Relaxed surfaces of Sr2CoGe2O7 (P-421m)

Miller indices refer to the conventional cell with roughly a = 8.2 Å, c = 5.3 Å. A slab's termination, or an adsorbate's site, needn't be the most stable one. Unless it was free, the lattice is the bulk crystal's, which may come from another functional.

A (001) slab with H2O added as an adsorbate (4 Co, 8 Ge, 2 H, 29 O and 8 Sr atoms), relaxed in r2SCAN+U with the first 15 atoms held:
51
Lattice="8.1825 0 0 0 8.1825 0 0 0 25.9858" pbc="T T F"
Sr 2.801 1.253 6.892
Sr 5.338 6.913 6.893
O 5.118 1.045 7.623
O 3.029 7.127 7.622
O 0.769 1.434 8.028
O 5.511 4.884 8.036
O 2.696 3.262 8.054
O 0.055 4.159 8.054
O 7.349 6.801 8.052
Ge 1.12 2.985 8.806
Ge 7.068 5.227 8.808
Co 8.172 0.021 9.108
Co 4.099 4.092 9.108
Ge 5.258 1.182 9.35
Ge 2.893 6.996 9.349
O 4.068 0.003 10.031
O 6.699 0.688 10.199
O 4.768 2.621 10.207
O 3.395 5.554 10.192
O 1.448 7.488 10.193
O 1.098 2.984 10.538
O 7.073 5.2 10.54
Sr 6.834 2.738 11.718
Sr 1.343 5.421 11.702
Sr 2.731 1.349 11.785
Sr 5.404 6.832 11.764
O 2.988 7.077 12.914
O 5.254 1.074 12.975
O 0.626 1.52 13.276
O 2.609 3.366 13.314
O 5.497 4.727 13.264
O 7.412 6.724 13.321
O 8.173 4.136 13.438
Ge 6.927 5.246 14.108
Ge 1.143 2.943 14.161
Co 0.035 0.004 14.325
Co 4.077 4.011 14.426
Ge 3.003 7.005 14.648
Ge 5.27 1.038 14.705
O 3.166 5.422 15.404
O 1.475 7.474 15.397
O 4.276 7.957 15.401
O 6.842 0.761 15.512
O 4.893 2.582 15.475
O 6.981 5.078 15.838
O 0.969 3.109 15.877
Sr 1.14 5.508 16.631
Sr 6.895 2.805 16.675
H 7.214 7.837 16.892
H 6.798 6.42 17.044
O 7.31 7.097 17.536

A (001) slab with H2O added as an adsorbate (4 Co, 8 Ge, 2 H, 29 O and 8 Sr atoms), relaxed in r2SCAN+U with the first 15 atoms held:
51
Lattice="8.1825 0 0 0 8.1825 0 0 0 25.9858" pbc="T T F"
Sr 2.801 1.253 6.892
Sr 5.338 6.913 6.893
O 5.118 1.045 7.623
O 3.029 7.127 7.622
O 0.769 1.434 8.028
O 5.511 4.884 8.036
O 2.696 3.262 8.054
O 0.055 4.159 8.054
O 7.349 6.801 8.052
Ge 1.12 2.985 8.806
Ge 7.068 5.227 8.808
Co 8.172 0.021 9.108
Co 4.099 4.092 9.108
Ge 5.258 1.182 9.35
Ge 2.893 6.996 9.349
O 4.079 8.176 10.031
O 6.7 0.691 10.201
O 4.768 2.623 10.202
O 3.383 5.55 10.191
O 1.454 7.502 10.196
O 1.086 2.98 10.538
O 7.071 5.201 10.54
Sr 6.826 2.751 11.711
Sr 1.332 5.428 11.71
Sr 2.722 1.336 11.768
Sr 5.439 6.853 11.777
O 5.166 1.121 12.939
O 3.001 7.039 12.949
O 0.69 1.443 13.308
O 2.58 3.406 13.268
O 5.579 4.78 13.274
O 7.485 6.742 13.305
O 8.171 4.09 13.439
Ge 1.149 2.902 14.145
Ge 7.015 5.286 14.139
Co 4.079 4.086 14.278
Co 0.001 0 14.437
Ge 5.197 1.12 14.67
Ge 2.986 7.037 14.681
O 6.772 0.902 15.431
O 4.783 2.67 15.426
O 1.417 7.302 15.443
O 4.124 8.142 15.427
O 3.359 5.481 15.451
O 1.008 3.043 15.868
O 7.155 5.16 15.863
Sr 6.806 2.911 16.657
Sr 1.332 5.297 16.662
H 4.054 3.361 16.973
H 4.221 4.844 17.003
O 4.192 4.085 17.626

A (001) slab with H2O added as an adsorbate (4 Co, 8 Ge, 2 H, 29 O and 8 Sr atoms), relaxed in r2SCAN+U with the first 15 atoms held:
51
Lattice="8.1825 0 0 0 8.1825 0 0 0 25.9858" pbc="T T F"
Sr 2.801 1.253 6.892
Sr 5.338 6.913 6.893
O 5.118 1.045 7.623
O 3.029 7.127 7.622
O 0.769 1.434 8.028
O 5.511 4.884 8.036
O 2.696 3.262 8.054
O 0.055 4.159 8.054
O 7.349 6.801 8.052
Ge 1.12 2.985 8.806
Ge 7.068 5.227 8.808
Co 8.172 0.021 9.108
Co 4.099 4.092 9.108
Ge 5.258 1.182 9.35
Ge 2.893 6.996 9.349
O 4.11 8.145 10.031
O 6.708 0.714 10.198
O 4.738 2.609 10.205
O 3.364 5.545 10.19
O 1.465 7.527 10.195
O 1.083 2.989 10.537
O 7.053 5.214 10.543
Sr 2.766 1.316 11.732
Sr 6.787 2.749 11.711
Sr 1.33 5.477 11.712
Sr 5.411 6.86 11.834
O 5.172 1.148 12.975
O 2.93 7.088 12.975
O 0.682 1.432 13.204
O 2.652 3.405 13.198
O 5.534 4.766 13.335
O 7.504 6.732 13.336
O 8.173 4.091 13.427
Ge 1.182 2.905 13.948
Ge 6.991 5.275 14.143
Co 0.027 0.025 14.434
Co 4.06 4.055 14.429
Ge 5.228 1.112 14.718
Ge 2.966 7.031 14.719
O 6.852 1.023 15.406
O 3.062 5.408 15.407
O 4.378 7.883 15.354
O 4.654 2.568 15.553
O 1.509 7.602 15.554
O 1.145 2.945 15.755
O 7.172 5.094 15.839
H 1.792 2.311 16.099
Sr 6.78 2.946 16.844
Sr 1.139 5.478 16.847
O 0.085 3.989 18.47
H 0.243 3.829 19.4

A (001) slab with NH3 added as an adsorbate (4 Co, 8 Ge, 3 H, 1 N, 28 O and 8 Sr atoms), relaxed in r2SCAN+U with the first 15 atoms held:
52
Lattice="8.1825 0 0 0 8.1825 0 0 0 25.9858" pbc="T T F"
Sr 2.801 1.253 6.892
Sr 5.338 6.913 6.893
O 5.118 1.045 7.623
O 3.029 7.127 7.622
O 0.769 1.434 8.028
O 5.511 4.884 8.036
O 2.696 3.262 8.054
O 0.055 4.159 8.054
O 7.349 6.801 8.052
Ge 1.12 2.985 8.806
Ge 7.068 5.227 8.808
Co 8.172 0.021 9.108
Co 4.099 4.092 9.108
Ge 5.258 1.182 9.35
Ge 2.893 6.996 9.349
O 4.077 8.178 10.03
O 6.7 0.692 10.202
O 4.767 2.622 10.205
O 3.386 5.551 10.191
O 1.451 7.496 10.192
O 1.09 2.985 10.538
O 7.07 5.198 10.54
Sr 6.824 2.747 11.726
Sr 1.323 5.43 11.702
Sr 2.732 1.344 11.766
Sr 5.426 6.835 11.77
O 2.983 7.082 12.908
O 5.184 1.102 12.967
O 0.66 1.474 13.288
O 2.623 3.383 13.288
O 5.562 4.758 13.281
O 7.463 6.72 13.29
O 0.008 4.105 13.46
Ge 1.177 2.908 14.14
Ge 6.993 5.272 14.144
Co 8.146 0.008 14.374
Co 4.092 4.078 14.368
Ge 2.944 7.057 14.636
Ge 5.185 1.118 14.699
O 4.028 0.015 15.431
O 3.294 5.507 15.408
O 1.384 7.361 15.4
O 6.74 0.78 15.475
O 4.885 2.683 15.467
O 1.044 3.028 15.867
O 7.11 5.133 15.871
Sr 6.924 2.823 16.598
Sr 1.281 5.369 16.629
H 3.856 6.441 17.566
H 2.907 7.709 17.582
N 3.082 6.845 18.095
H 3.444 7.114 19.002

A (001) slab (4 Co, 8 Ge, 28 O and 8 Sr atoms), relaxed in r2SCAN+U with the first 15 atoms held:
48
Lattice="8.1825 0 0 0 8.1825 0 0 0 25.9858" pbc="T T F"
Sr 2.801 1.253 6.892
Sr 5.338 6.913 6.893
O 5.118 1.045 7.623
O 3.029 7.127 7.622
O 0.769 1.434 8.028
O 5.511 4.884 8.036
O 2.696 3.262 8.054
O 0.055 4.159 8.054
O 7.349 6.801 8.052
Ge 1.12 2.985 8.806
Ge 7.068 5.227 8.808
Co 8.172 0.021 9.108
Co 4.099 4.092 9.108
Ge 5.258 1.182 9.35
Ge 2.893 6.996 9.349
O 4.075 8.179 10.03
O 6.7 0.691 10.201
O 4.769 2.622 10.204
O 3.39 5.553 10.193
O 1.451 7.495 10.192
O 1.09 2.983 10.538
O 7.067 5.197 10.54
Sr 6.826 2.747 11.714
Sr 1.329 5.434 11.71
Sr 2.736 1.341 11.773
Sr 5.42 6.838 11.77
O 5.182 1.101 12.949
O 2.97 7.076 12.943
O 0.676 1.467 13.288
O 2.615 3.4 13.287
O 5.547 4.777 13.284
O 7.478 6.717 13.285
O 8.175 4.095 13.449
Ge 1.171 2.91 14.133
Ge 6.989 5.273 14.132
Co 8.162 0.003 14.375
Co 4.08 4.093 14.376
Ge 5.192 1.118 14.682
Ge 2.951 7.063 14.675
O 4.063 0.006 15.431
O 4.885 2.686 15.445
O 3.267 5.498 15.44
O 1.383 7.367 15.436
O 6.755 0.801 15.45
O 1.03 3.043 15.86
O 7.12 5.134 15.859
Sr 6.903 2.824 16.596
Sr 1.248 5.355 16.593
